Relaxed structures from a DFT study of the intrinsic stacking fault on (111) in a random diamond-cubic Si0.167Ge0.833 alloy

They can include metastable forms and reference structures, such as a clean host or a free molecule. Learned potentials proposed many of the starting structures, and made any amorphous part.

The alloy (Ge120Si24), relaxed in r2SCAN:
144
Lattice="11.9517 -6.9003 0 0 13.8007 0 1.992 1.1501 19.555" pbc="T T T"
Ge 7.978 -2.305 0.397
Ge 11.984 -2.327 0.373
Si 1.963 1.166 0.362
Ge 5.979 1.159 0.405
Ge 9.956 1.163 0.394
Ge 3.952 4.564 0.379
Si 7.968 4.596 0.408
Ge 11.952 4.658 0.422
Ge 5.982 8.037 0.384
Ge 9.997 8.02 0.417
Ge 1.982 8.059 0.365
Ge 3.979 11.516 0.391
Ge 7.973 -2.318 2.842
Ge 11.944 -2.317 2.826
Ge 1.98 1.146 2.775
Ge 9.929 1.181 2.848
Ge 3.981 4.596 2.826
Ge 8.017 4.587 2.823
Si 11.923 4.641 2.838
Ge 5.989 8.044 2.829
Si 9.974 7.998 2.832
Ge 1.971 8.068 2.817
Ge 3.972 11.512 2.842
Ge 6.016 1.173 2.863
Ge 11.924 -4.638 3.644
Ge 9.96 -1.138 3.642
Ge 3.969 2.289 3.648
Ge 11.934 2.365 3.631
Ge 5.994 5.732 3.632
Ge 1.983 5.754 3.644
Si 9.985 5.76 3.619
Ge 3.987 9.198 3.642
Ge 8.018 9.158 3.636
Ge 1.949 12.653 3.644
Ge 5.982 -1.149 3.686
Si 7.975 2.322 3.678
Ge 11.953 -4.645 6.128
Si 5.988 -1.148 6.109
Ge 9.951 -1.145 6.103
Ge 3.948 2.27 6.121
Si 7.959 2.303 6.07
Ge 11.942 2.332 6.103
Ge 1.987 5.748 6.108
Ge 5.975 5.728 6.096
Ge 9.958 5.776 6.059
Ge 3.996 9.21 6.106
Ge 8.01 9.177 6.11
Ge 1.991 12.696 6.124
Ge 7.946 -2.297 6.911
Ge 11.943 -2.313 6.927
Ge 6 1.136 6.89
Ge 9.926 1.176 6.901
Ge 3.98 4.587 6.941
Ge 7.978 4.57 6.906
Ge 5.994 8.034 6.924
Si 9.968 8.032 6.916
Ge 1.987 8.06 6.924
Ge 4.015 11.535 6.908
Si 1.986 1.153 6.963
Ge 11.944 4.632 6.963
Ge 9.975 7.998 9.344
Ge 7.968 -2.315 9.381
Ge 11.962 -2.311 9.391
Si 1.99 1.152 9.354
Ge 5.972 1.155 9.365
Ge 9.954 1.166 9.373
Ge 4.012 4.61 9.416
Ge 7.98 4.627 9.389
Si 11.913 4.634 9.393
Ge 5.981 8.011 9.393
Ge 1.981 8.062 9.388
Ge 3.971 11.512 9.375
Ge 11.972 -4.632 10.176
Ge 5.975 -1.147 10.201
Ge 9.964 -1.148 10.208
Ge 3.952 2.278 10.209
Ge 7.959 2.31 10.203
Ge 11.944 2.353 10.185
Si 5.993 5.743 10.195
Si 9.973 5.738 10.179
Ge 1.995 5.759 10.24
Ge 3.988 9.2 10.192
Ge 7.987 9.17 10.2
Ge 1.947 12.676 10.162
Ge 11.941 -4.581 12.632
Ge 5.972 -1.141 12.647
Si 3.974 2.303 12.622
Ge 7.957 2.289 12.647
Ge 11.95 2.292 12.637
Si 1.999 5.743 12.644
Ge 5.997 5.765 12.605
Ge 9.932 5.772 12.595
Ge 3.979 9.193 12.637
Ge 1.983 12.669 12.618
Ge 9.97 -1.186 12.666
Ge 8.001 9.18 12.658
Si 9.966 -3.465 13.439
Ge 3.972 0.038 13.445
Ge 5.94 3.444 13.424
Ge 2.018 3.463 13.423
Ge 9.952 3.462 13.437
Ge 3.961 6.876 13.437
Si 7.966 6.895 13.423
Ge 11.937 6.911 13.444
Ge 7.975 -0.011 13.491
Ge 11.988 -0.027 13.476
Ge 5.977 10.346 13.451
Ge 1.99 10.362 13.455
Ge 9.963 -3.437 15.846
Ge 7.962 6.899 15.832
Ge 3.984 -0.03 15.902
Si 7.982 0.002 15.892
Si 11.983 0.015 15.89
Ge 2 3.447 15.883
Ge 5.966 3.444 15.88
Ge 9.967 3.442 15.882
Ge 3.939 6.903 15.897
Ge 11.957 6.899 15.891
Ge 2.015 10.329 15.913
Ge 5.943 10.38 15.9
Ge 7.966 -2.267 16.674
Ge 11.959 -2.267 16.677
Ge 1.999 1.15 16.745
Ge 6.009 1.129 16.693
Ge 9.975 1.114 16.664
Ge 3.982 4.596 16.741
Ge 7.972 4.601 16.692
Ge 11.96 4.596 16.71
Si 1.961 8.04 16.684
Ge 5.962 8.055 16.677
Ge 9.956 8.054 16.693
Si 3.97 11.499 16.701
Ge 7.972 -2.298 19.125
Ge 11.962 -2.321 19.133
Ge 9.96 1.148 19.12
Ge 5.947 1.184 19.147
Si 3.983 4.557 19.146
Ge 7.995 4.621 19.147
Ge 1.985 8.04 19.096
Ge 5.971 8.032 19.125
Ge 3.97 11.523 19.109
Si 2.023 1.176 19.156
Ge 11.935 4.639 19.158
Ge 9.978 8.012 19.151

The alloy (Ge120Si24), relaxed in r2SCAN:
144
Lattice="11.9517 -6.9003 0 0 13.8007 0 -1.992 1.1501 19.5538" pbc="T T T"
Ge 3.981 -2.289 0.386
Ge 7.976 -2.308 0.402
Si 1.961 1.168 0.369
Ge 5.979 1.158 0.403
Ge 9.952 1.163 0.396
Ge 0.03 4.575 0.369
Ge 3.953 4.569 0.379
Si 7.965 4.597 0.411
Ge 5.981 8.037 0.381
Ge 9.991 8.019 0.418
Ge 1.984 8.059 0.364
Ge -0.007 11.558 0.425
Ge 3.979 -2.297 2.835
Ge 7.972 -2.32 2.85
Ge 1.978 1.15 2.784
Ge 9.927 1.18 2.849
Ge -0.01 4.586 2.819
Ge 3.985 4.602 2.826
Ge 8.016 4.59 2.828
Ge 5.99 8.044 2.826
Si 9.966 7.998 2.832
Ge 1.975 8.065 2.816
Si -0.035 11.54 2.841
Ge 6.021 1.173 2.859
Ge 9.96 -1.139 3.646
Ge -0.041 2.268 3.637
Ge 3.979 2.294 3.639
Ge 5.997 5.739 3.641
Ge 1.98 5.751 3.643
Si 9.98 5.765 3.633
Ge 3.991 9.193 3.649
Ge -0.016 9.258 3.625
Ge 1.955 12.644 3.622
Ge 5.981 -1.148 3.687
Si 7.977 2.326 3.683
Ge 8.013 9.155 3.652
Ge 2.006 -1.15 6.09
Si 5.987 -1.148 6.109
Ge 9.946 -1.145 6.109
Ge -0.048 2.279 6.116
Ge 3.987 2.296 6.106
Si 7.963 2.314 6.076
Ge 1.983 5.746 6.106
Ge 5.981 5.77 6.11
Ge 9.951 5.783 6.08
Ge -0.002 9.214 6.094
Ge 4.031 9.184 6.118
Ge 7.974 9.161 6.132
Ge 4.027 -2.286 6.911
Ge 7.94 -2.3 6.912
Ge 6.013 1.134 6.891
Ge 1.98 1.152 6.922
Ge 9.926 1.176 6.9
Ge -0.014 4.596 6.944
Ge 3.987 4.607 6.934
Ge 7.966 4.579 6.938
Si 5.993 8.035 6.918
Ge 2 8.055 6.928
Ge -0.001 11.519 6.914
Si 9.949 8.041 6.956
Ge 5.992 8.003 9.344
Si 9.959 8.045 9.349
Ge 7.976 -2.309 9.381
Ge 1.979 1.155 9.385
Ge 5.986 1.159 9.368
Ge 9.945 1.165 9.372
Ge 0.026 4.608 9.418
Ge 3.992 4.634 9.408
Si 7.935 4.621 9.377
Ge 1.993 8.017 9.396
Ge -0.02 11.511 9.377
Ge 3.993 11.492 9.381
Ge 5.986 -1.148 10.218
Ge 9.961 -1.139 10.231
Ge -0.04 2.278 10.218
Ge 3.981 2.306 10.193
Ge 7.964 2.351 10.192
Si 2.003 5.748 10.202
Si 5.997 5.737 10.171
Ge 9.911 5.772 10.162
Ge -0.003 9.2 10.192
Ge 4.003 9.175 10.198
Ge 7.992 9.17 10.17
Ge 1.99 12.649 10.199
Ge 7.961 -4.579 12.628
Si 9.967 -1.155 12.638
Ge 1.99 -1.145 12.645
Si -0.012 2.304 12.628
Ge 3.98 2.286 12.641
Ge 7.97 2.292 12.642
Ge 2.012 5.767 12.61
Ge 5.956 5.771 12.589
Ge 9.95 5.768 12.618
Ge -0.007 9.192 12.637
Ge 5.99 -1.185 12.672
Ge 4.018 9.182 12.656
Ge 9.988 -3.434 13.425
Ge -0.009 0.037 13.444
Ge 1.962 3.442 13.42
Ge 5.972 3.462 13.436
Ge -0.023 6.876 13.439
Si 3.988 6.895 13.418
Ge 7.957 6.914 13.444
Si 5.986 10.335 13.437
Ge 3.993 -0.012 13.49
Ge 8.009 -0.027 13.479
Ge 9.961 3.462 13.458
Ge 1.994 10.343 13.45
Ge 5.982 -3.439 15.843
Ge 3.981 6.898 15.827
Ge 9.968 -3.451 15.885
Si 3.998 0.002 15.892
Si 8.001 0.015 15.892
Ge 1.986 3.442 15.878
Ge 5.984 3.441 15.881
Ge 9.983 3.429 15.915
Ge -0.045 6.904 15.898
Ge 7.975 6.9 15.891
Ge 1.959 10.379 15.9
Ge 0 13.77 15.901
Ge 9.966 -5.749 16.746
Ge 3.982 -2.269 16.67
Ge 7.973 -2.267 16.679
Ge 2.023 1.128 16.695
Ge 5.991 1.113 16.663
Si 9.927 1.141 16.687
Ge -0.001 4.596 16.741
Ge 3.988 4.601 16.691
Ge 7.974 4.596 16.71
Ge 1.978 8.055 16.672
Ge 5.971 8.053 16.69
Si -0.016 11.499 16.703
Ge 3.988 -2.299 19.119
Ge 7.974 -2.321 19.133
Ge 5.973 1.145 19.12
Ge 9.949 1.142 19.097
Si -0.002 4.558 19.147
Ge 4.008 4.621 19.147
Ge 1.985 8.033 19.119
Ge 5.989 8.011 19.147
Ge -0.019 11.524 19.111
Si 9.987 -5.723 19.159
Ge 1.959 1.184 19.15
Ge 7.945 4.638 19.158

The alloy (Ge120Si24), relaxed in r2SCAN:
144
Lattice="11.9517 -6.9003 0 0 13.8007 0 0 -2.3001 19.5544" pbc="T T T"
Ge 9.995 -5.788 0.422
Ge 3.979 -2.288 0.39
Ge 7.977 -2.304 0.4
Si 1.964 1.162 0.364
Ge 5.981 1.157 0.4
Ge 9.956 1.163 0.395
Ge 0.03 4.577 0.371
Ge 3.954 4.566 0.38
Si 7.968 4.593 0.407
Ge 11.948 4.653 0.418
Ge 5.98 8.033 0.384
Ge 1.979 8.059 0.369
Si 9.972 -5.808 2.84
Ge 3.972 -2.29 2.841
Ge 7.972 -2.311 2.846
Ge 11.942 -2.308 2.822
Ge 1.982 1.142 2.777
Ge 3.987 4.599 2.827
Ge 8.02 4.584 2.821
Si 11.919 4.634 2.832
Ge 5.988 8.041 2.828
Ge 1.967 8.069 2.823
Ge 6.022 1.172 2.855
Ge 9.93 1.183 2.85
Ge 8.013 -4.638 3.628
Ge 11.924 -4.63 3.623
Ge 1.943 -1.159 3.637
Ge 3.978 2.287 3.633
Ge 11.929 2.365 3.647
Ge 6.004 5.731 3.64
Ge 1.985 5.754 3.644
Si 9.987 5.75 3.632
Ge 3.986 9.197 3.642
Ge 5.977 -1.145 3.692
Ge 9.959 -1.131 3.652
Si 7.977 2.322 3.683
Ge 7.975 -4.604 6.095
Ge 11.948 -4.609 6.094
Ge 1.955 -1.163 6.115
Si 5.976 -1.134 6.117
Ge 9.944 -1.12 6.117
Ge 3.986 2.279 6.097
Si 7.964 2.327 6.078
Ge 11.937 2.353 6.127
Ge 6.021 5.711 6.11
Ge 9.964 5.702 6.08
Ge 1.994 5.755 6.108
Ge 3.996 9.204 6.105
Ge 9.96 -5.775 6.921
Ge 4.004 -2.273 6.909
Ge 7.936 -2.286 6.911
Ge 11.94 -2.299 6.924
Ge 1.99 1.145 6.943
Ge 6.015 1.149 6.903
Ge 9.918 1.199 6.947
Ge 3.997 4.586 6.924
Si 7.987 4.552 6.89
Ge 5.99 8.029 6.921
Ge 1.985 8.068 6.921
Si 11.946 4.613 6.955
Ge 7.989 4.548 9.327
Si 11.948 4.607 9.348
Ge 9.973 -5.766 9.386
Ge 3.974 -2.29 9.378
Ge 7.963 -2.292 9.381
Ge 11.94 -2.293 9.388
Ge 2.02 1.161 9.417
Ge 5.991 1.185 9.388
Si 9.915 1.185 9.383
Ge 3.988 4.563 9.393
Ge 5.982 8.034 9.387
Ge 1.971 8.059 9.383
Ge 7.977 -4.604 10.214
Ge 1.955 -1.17 10.215
Ge 5.968 -1.137 10.202
Ge 9.953 -1.096 10.181
Ge 0.003 2.306 10.241
Si 4.001 2.295 10.195
Si 7.982 2.293 10.18
Ge 11.901 2.329 10.158
Ge 1.993 5.747 10.196
Ge 5.999 5.717 10.195
Ge 9.98 5.717 10.174
Ge 3.982 9.202 10.196
Ge 5.967 -1.158 12.647
Ge 9.96 -1.154 12.634
Si 1.98 -1.144 12.626
Si 0.007 2.294 12.645
Ge 4.006 2.316 12.606
Ge 7.942 2.325 12.595
Ge 11.94 2.322 12.615
Ge 1.988 5.743 12.64
Ge 9.949 5.771 12.631
Ge 3.982 9.21 12.643
Ge 7.982 -4.636 12.67
Ge 6.012 5.729 12.655
Ge 0.025 0.016 13.426
Ge 3.95 -0.003 13.424
Ge 7.962 0.016 13.436
Ge 1.971 3.426 13.438
Si 5.976 3.447 13.424
Ge 9.946 3.465 13.446
Ge 3.989 6.896 13.448
Si 7.976 6.887 13.441
Ge 1.981 10.391 13.442
Ge 5.985 -3.459 13.488
Ge 9.999 -3.474 13.476
Ge 0 6.916 13.453
Ge 5.97 3.45 15.832
Ge 7.972 6.913 15.847
Si 5.991 -3.448 15.89
Si 9.992 -3.435 15.891
Ge 0.007 -0.002 15.886
Ge 3.975 -0.005 15.88
Ge 7.976 -0.007 15.879
Ge 9.965 3.45 15.893
Ge 1.947 3.453 15.898
Ge 0.023 6.881 15.911
Ge 3.953 6.93 15.898
Ge 1.992 10.321 15.9
Ge 9.966 -5.719 16.681
Ge 4.016 -2.323 16.691
Ge 7.984 -2.336 16.661
Si 11.92 -2.31 16.683
Ge 1.99 1.144 16.744
Ge 5.98 1.15 16.691
Ge 9.968 1.144 16.708
Ge 3.968 4.605 16.676
Ge 7.963 4.602 16.693
Si 1.979 8.048 16.699
Ge 5.974 8.082 16.675
Ge 0.007 11.499 16.746
Ge 9.968 -5.775 19.138
Ge 3.955 -2.27 19.146
Ge 7.969 -2.304 19.117
Ge 11.943 -2.31 19.093
Ge 6.002 1.168 19.147
Ge 3.974 4.581 19.124
Ge 5.98 8.05 19.126
Ge 1.976 8.069 19.108
Si 1.99 1.104 19.15
Ge 9.94 1.185 19.154
Ge 7.983 4.558 19.15
Si 0.029 11.523 19.157

The alloy (Ge120Si24), relaxed in r2SCAN:
144
Lattice="11.9517 -6.9003 0 0 13.8007 0 -1.992 1.1501 19.5538" pbc="T T T"
Ge 3.976 -2.285 0.4
Ge 7.975 -2.307 0.405
Si 1.964 1.166 0.367
Ge 5.981 1.158 0.41
Ge 9.952 1.161 0.399
Ge 0.031 4.573 0.38
Ge 3.955 4.569 0.383
Si 7.969 4.596 0.421
Ge 5.979 8.037 0.383
Ge 9.994 8.017 0.424
Ge 1.98 8.058 0.369
Ge -0.007 11.557 0.43
Ge 1.981 1.148 2.781
Ge -0.008 4.584 2.831
Ge 3.987 4.602 2.831
Ge 8.018 4.589 2.838
Ge 5.985 8.048 2.827
Si 9.969 7.997 2.84
Ge 1.967 8.066 2.82
Si -0.038 11.538 2.846
Ge 3.967 -2.289 2.85
Ge 7.969 -2.317 2.852
Ge 6.02 1.173 2.866
Ge 9.925 1.177 2.853
Ge 9.96 -1.141 3.648
Ge -0.03 2.262 3.639
Ge 3.978 2.294 3.64
Ge 6 5.743 3.637
Ge 1.984 5.754 3.642
Si 9.984 5.764 3.643
Ge 3.982 9.196 3.642
Ge 8.012 9.158 3.64
Ge -0.023 9.257 3.633
Ge 1.94 12.65 3.639
Ge 5.977 -1.147 3.687
Si 7.978 2.322 3.686
Ge 9.951 -1.157 6.092
Ge 1.951 -1.119 6.097
Si 5.978 -1.145 6.089
Ge 0.003 2.256 6.099
Ge 3.998 2.298 6.089
Si 7.974 2.303 6.059
Ge 1.999 5.749 6.086
Ge 6.02 5.763 6.085
Ge 9.961 5.781 6.075
Ge -0.018 9.212 6.086
Ge 3.981 9.211 6.088
Ge 7.97 9.164 6.095
Ge 9.962 -3.467 6.912
Ge 5.984 -3.419 6.882
Ge 4.005 -0.02 6.886
Ge 7.939 0.022 6.872
Ge 1.992 3.441 6.913
Ge 6.019 3.443 6.884
Ge 9.921 3.451 6.911
Ge -0.002 6.899 6.909
Ge 4.003 6.899 6.911
Si 7.977 6.898 6.895
Ge 1.979 10.364 6.902
Si -0.017 13.799 6.938
Si 9.961 3.452 9.342
Ge 7.945 6.871 9.326
Si -0.013 13.799 9.329
Ge 9.961 -3.464 9.378
Ge 5.97 -3.446 9.351
Ge 3.981 0.008 9.354
Ge 7.976 0.015 9.352
Ge 1.981 3.476 9.384
Ge 5.996 3.483 9.361
Ge 0.029 6.887 9.379
Ge 3.986 6.864 9.382
Ge 1.98 10.357 9.366
Ge 9.981 5.73 10.137
Ge 9.967 -1.154 10.214
Ge 1.957 -1.122 10.16
Ge 5.978 -1.142 10.2
Ge 0 2.257 10.204
Ge 3.995 2.317 10.176
Ge 8.006 2.329 10.176
Si 2 5.753 10.184
Si 5.977 5.753 10.164
Ge -0.032 9.213 10.162
Ge 3.978 9.192 10.192
Ge 7.957 9.183 10.174
Ge 7.951 -4.577 12.644
Si 9.966 -1.16 12.641
Ge 1.981 -1.134 12.632
Si -0.003 2.301 12.633
Ge 3.982 2.29 12.641
Ge 7.979 2.287 12.645
Ge 2.009 5.767 12.612
Ge 5.951 5.771 12.596
Ge 9.961 5.76 12.614
Ge -0.015 9.196 12.63
Ge 5.988 -1.187 12.673
Ge 4.008 9.188 12.666
Ge 9.989 -3.438 13.428
Ge 1.964 3.444 13.432
Ge 5.976 3.46 13.439
Ge -0.027 6.878 13.441
Si 3.983 6.898 13.426
Ge 7.96 6.91 13.44
Ge 1.984 10.352 13.45
Ge -0.011 0.039 13.457
Ge 3.989 -0.011 13.486
Ge 8.009 -0.033 13.485
Ge 9.961 3.461 13.474
Si 5.977 10.337 13.453
Ge 3.979 6.899 15.834
Ge 9.971 -3.453 15.889
Ge 5.977 -3.437 15.857
Si 3.997 0.001 15.889
Si 8.001 0.011 15.897
Ge 1.989 3.444 15.888
Ge 5.987 3.439 15.884
Ge 9.984 3.428 15.928
Ge -0.045 6.905 15.9
Ge 7.978 6.896 15.89
Ge 1.955 10.383 15.901
Ge 0.002 13.77 15.912
Ge 3.979 -2.267 16.677
Ge 7.976 -2.27 16.685
Ge 2.027 1.127 16.699
Ge 5.991 1.11 16.664
Si 9.928 1.137 16.692
Ge 0.002 4.596 16.745
Ge 3.994 4.601 16.697
Ge 7.976 4.594 16.716
Ge 1.978 8.056 16.675
Ge 5.975 8.051 16.694
Si -0.015 11.499 16.712
Ge 9.968 -5.752 16.75
Ge 3.984 -2.297 19.128
Ge 7.977 -2.323 19.141
Ge 5.975 1.144 19.12
Ge 9.95 1.138 19.102
Ge 1.985 8.033 19.122
Ge -0.017 11.523 19.119
Si 9.989 -5.726 19.163
Ge 1.964 1.183 19.153
Si 0.001 4.558 19.151
Ge 4.013 4.621 19.154
Ge 7.947 4.636 19.163
Ge 5.992 8.009 19.153

The alloy (Ge120Si24), relaxed in r2SCAN:
144
Lattice="11.9517 -6.9003 0 0 13.8007 0 0 -2.3001 19.5536" pbc="T T T"
Ge 9.994 -5.785 0.425
Ge 3.977 -2.286 0.398
Ge 7.974 -2.306 0.407
Si 1.965 1.165 0.367
Ge 5.983 1.156 0.405
Ge 9.954 1.16 0.397
Ge 0.031 4.572 0.382
Ge 3.955 4.568 0.385
Si 7.97 4.596 0.42
Ge 11.947 4.655 0.43
Ge 5.977 8.036 0.387
Ge 1.979 8.057 0.37
Si 9.971 -5.807 2.841
Ge 3.969 -2.29 2.849
Ge 11.944 -2.32 2.835
Ge 1.983 1.144 2.779
Ge 3.989 4.599 2.832
Ge 8.021 4.587 2.837
Si 11.917 4.637 2.845
Ge 5.985 8.044 2.831
Ge 1.967 8.064 2.823
Ge 7.967 -2.318 2.854
Ge 6.023 1.168 2.86
Ge 9.927 1.174 2.851
Ge 8.012 -4.643 3.635
Ge 11.924 -4.643 3.64
Ge 1.943 -1.152 3.64
Ge 9.957 -1.143 3.648
Ge 3.982 2.289 3.631
Ge 11.927 2.359 3.633
Ge 1.985 5.75 3.647
Ge 6.003 5.738 3.642
Si 9.987 5.761 3.643
Ge 3.981 9.197 3.643
Ge 5.975 -1.146 3.694
Si 7.979 2.32 3.679
Si 7.973 2.303 6.05
Ge 7.972 -4.636 6.088
Ge 9.946 -1.157 6.091
Ge 1.953 -1.117 6.099
Si 5.976 -1.142 6.1
Ge 0.005 2.249 6.1
Ge 4.001 2.292 6.077
Ge 11.928 2.318 6.087
Ge 2 5.745 6.092
Ge 6.024 5.759 6.092
Ge 9.965 5.779 6.076
Ge 3.981 9.216 6.089
Si 11.937 -6.908 6.948
Ge 9.964 -3.471 6.907
Ge 5.989 -3.419 6.884
Ge 3.999 -0.016 6.902
Ge 7.938 0.031 6.877
Ge 11.947 0.004 6.895
Ge 2 3.429 6.91
Ge 6.017 3.433 6.883
Ge 9.911 3.45 6.921
Ge 4.006 6.902 6.905
Si 7.984 6.9 6.888
Ge 1.976 10.369 6.903
Si 11.94 -6.916 9.342
Ge 7.98 6.889 9.313
Ge 9.972 -3.462 9.372
Ge 5.982 -3.434 9.354
Ge 3.972 0.033 9.376
Ge 7.971 0.054 9.359
Ge 2.023 3.414 9.38
Ge 5.993 3.411 9.361
Si 9.916 3.442 9.359
Ge -0.001 6.904 9.357
Ge 3.993 6.896 9.369
Ge 1.969 10.37 9.367
Ge 9.979 5.727 10.146
Ge 7.97 -4.613 10.187
Ge 1.958 -1.118 10.2
Ge 5.978 -1.126 10.184
Ge 9.956 -1.147 10.176
Ge 0.007 2.247 10.204
Si 4.009 2.303 10.173
Si 7.989 2.327 10.17
Ge 11.901 2.32 10.16
Ge 1.993 5.738 10.18
Ge 5.994 5.733 10.178
Ge 3.978 9.214 10.179
Ge 5.97 -1.158 12.648
Ge 9.961 -1.166 12.643
Si 1.98 -1.13 12.631
Si 0.009 2.279 12.634
Ge 4.007 2.317 12.604
Ge 7.944 2.325 12.602
Ge 11.938 2.317 12.629
Ge 1.986 5.74 12.642
Ge 9.95 5.778 12.627
Ge 3.98 9.212 12.644
Ge 7.977 -4.643 12.663
Ge 6.008 5.735 12.656
Ge 0.024 0.013 13.442
Ge 3.954 -0.001 13.434
Ge 7.965 0.012 13.444
Ge 1.967 3.421 13.438
Si 5.974 3.449 13.426
Si 7.973 6.884 13.445
Ge 1.981 10.397 13.444
Ge 5.986 -3.461 13.489
Ge 10 -3.488 13.475
Ge 11.95 0.009 13.466
Ge 9.946 3.47 13.451
Ge 3.984 6.898 13.455
Ge 5.969 3.453 15.835
Si 5.991 -3.447 15.891
Si 9.993 -3.44 15.89
Ge 0.006 -0.002 15.899
Ge 3.979 -0.003 15.889
Ge 7.977 -0.007 15.887
Ge 1.945 3.452 15.898
Ge 9.965 3.454 15.899
Ge 0.022 6.878 15.922
Ge 3.95 6.932 15.904
Ge 7.971 6.914 15.852
Ge 1.992 10.325 15.903
Ge 9.964 -5.717 16.689
Ge 4.018 -2.32 16.695
Ge 7.985 -2.337 16.662
Si 11.919 -2.313 16.688
Ge 1.991 1.148 16.749
Ge 9.968 1.149 16.715
Ge 5.983 1.155 16.698
Ge 3.966 4.607 16.676
Ge 7.961 4.606 16.699
Si 1.977 8.052 16.705
Ge 5.973 8.085 16.677
Ge 0.007 11.501 16.753
Ge 9.967 -5.772 19.145
Ge 3.955 -2.267 19.15
Ge 7.969 -2.306 19.118
Ge 11.942 -2.313 19.1
Ge 3.974 4.583 19.123
Ge 1.974 8.074 19.115
Ge 5.977 8.053 19.128
Si 1.992 1.108 19.154
Ge 6.004 1.172 19.155
Ge 9.94 1.187 19.162
Ge 7.982 4.561 19.156
Si 0.03 11.525 19.164

The alloy (Ge120Si24), relaxed in r2SCAN:
144
Lattice="11.9517 -6.9003 0 0 13.8007 0 1.992 1.1501 19.5551" pbc="T T T"
Ge 7.976 -2.306 0.406
Ge 11.985 -2.328 0.379
Si 1.965 1.166 0.366
Ge 5.984 1.159 0.41
Ge 9.954 1.161 0.398
Ge 3.955 4.569 0.387
Si 7.97 4.597 0.419
Ge 11.947 4.656 0.428
Ge 5.978 8.038 0.384
Ge 9.995 8.017 0.421
Ge 1.981 8.058 0.369
Ge 3.976 11.515 0.398
Ge 11.947 -2.318 2.832
Ge 1.984 1.147 2.779
Ge 3.99 4.603 2.834
Ge 8.022 4.59 2.835
Si 11.918 4.639 2.843
Ge 5.987 8.047 2.827
Si 9.972 7.997 2.836
Ge 1.969 8.066 2.822
Ge 3.969 11.511 2.85
Ge 7.971 -2.317 2.853
Ge 6.025 1.173 2.867
Ge 9.928 1.178 2.852
Ge 11.924 -4.641 3.639
Ge 9.962 -1.14 3.644
Ge 3.981 2.292 3.635
Ge 11.928 2.359 3.632
Ge 6.004 5.742 3.639
Ge 1.986 5.753 3.647
Si 9.986 5.763 3.635
Ge 3.984 9.196 3.644
Ge 8.012 9.156 3.636
Ge 1.942 12.65 3.639
Ge 5.976 -1.147 3.689
Si 7.981 2.325 3.688
Ge 11.953 -4.65 6.101
Ge 9.95 -1.155 6.086
Si 5.977 -1.144 6.092
Ge 4 2.297 6.082
Si 7.976 2.309 6.063
Ge 11.93 2.315 6.085
Ge 1.999 5.746 6.092
Ge 6.023 5.762 6.089
Ge 9.961 5.78 6.065
Ge 3.984 9.21 6.091
Ge 7.969 9.162 6.09
Ge 1.949 12.682 6.098
Ge 9.958 -3.467 6.899
Ge 4.001 -0.016 6.889
Ge 7.94 0.027 6.866
Ge 11.948 0.002 6.903
Ge 1.995 3.434 6.91
Ge 6.014 3.442 6.888
Ge 9.922 3.459 6.922
Ge 4.006 6.896 6.914
Si 7.984 6.896 6.896
Si 11.928 6.89 6.941
Ge 1.978 10.363 6.896
Ge 5.988 10.382 6.886
Ge 7.973 0.028 9.343
Ge 7.985 6.855 9.329
Si 11.903 6.87 9.336
Ge 9.957 -3.463 9.36
Ge 3.973 0.006 9.358
Ge 11.953 0.011 9.37
Ge 1.984 3.435 9.379
Ge 5.989 3.483 9.367
Si 9.957 3.494 9.362
Ge 4.02 6.875 9.383
Ge 1.979 10.353 9.356
Ge 5.984 10.352 9.357
Si 9.975 5.735 10.14
Ge 11.937 -4.657 10.169
Ge 9.959 -1.154 10.19
Ge 5.981 -1.137 10.183
Ge 3.998 2.308 10.214
Ge 8.005 2.34 10.176
Ge 11.913 2.329 10.168
Ge 1.994 5.747 10.224
Si 6.004 5.754 10.167
Ge 3.983 9.199 10.177
Ge 7.971 9.171 10.182
Ge 1.944 12.671 10.156
Ge 11.937 -4.583 12.641
Ge 5.976 -1.139 12.647
Si 3.986 2.313 12.639
Ge 7.969 2.293 12.643
Ge 11.947 2.289 12.639
Si 2 5.74 12.647
Ge 6 5.767 12.6
Ge 9.934 5.769 12.583
Ge 3.978 9.194 12.64
Ge 1.98 12.67 12.626
Ge 9.968 -1.189 12.666
Ge 7.991 9.18 12.659
Si 9.96 -3.467 13.445
Ge 3.975 0.042 13.449
Ge 5.954 3.449 13.435
Ge 2.02 3.461 13.432
Ge 9.957 3.465 13.447
Ge 3.962 6.875 13.441
Si 7.968 6.895 13.422
Ge 7.978 -0.008 13.492
Ge 11.989 -0.032 13.48
Ge 11.934 6.91 13.452
Ge 5.974 10.349 13.459
Ge 1.989 10.361 13.46
Ge 7.963 6.898 15.833
Ge 9.959 -3.438 15.852
Ge 3.985 -0.029 15.906
Si 7.982 0.004 15.893
Si 11.982 0.012 15.894
Ge 1.999 3.447 15.891
Ge 5.974 3.447 15.89
Ge 9.968 3.443 15.891
Ge 3.939 6.902 15.9
Ge 11.954 6.897 15.899
Ge 2.012 10.327 15.919
Ge 5.941 10.381 15.907
Ge 7.962 -2.266 16.679
Ge 11.955 -2.27 16.684
Ge 1.996 1.147 16.749
Ge 6.009 1.129 16.699
Ge 9.974 1.112 16.666
Ge 3.983 4.594 16.746
Ge 7.974 4.603 16.704
Ge 11.958 4.593 16.718
Si 1.958 8.036 16.688
Ge 5.96 8.054 16.677
Ge 9.952 8.052 16.698
Si 3.966 11.499 16.706
Ge 7.968 -2.297 19.129
Ge 11.959 -2.323 19.141
Ge 9.958 1.144 19.122
Ge 1.982 8.038 19.101
Ge 5.967 8.032 19.124
Ge 3.965 11.522 19.115
Si 2.021 1.174 19.161
Ge 5.948 1.183 19.154
Si 3.984 4.557 19.152
Ge 7.995 4.622 19.159
Ge 11.931 4.635 19.164
Ge 9.973 8.01 19.156
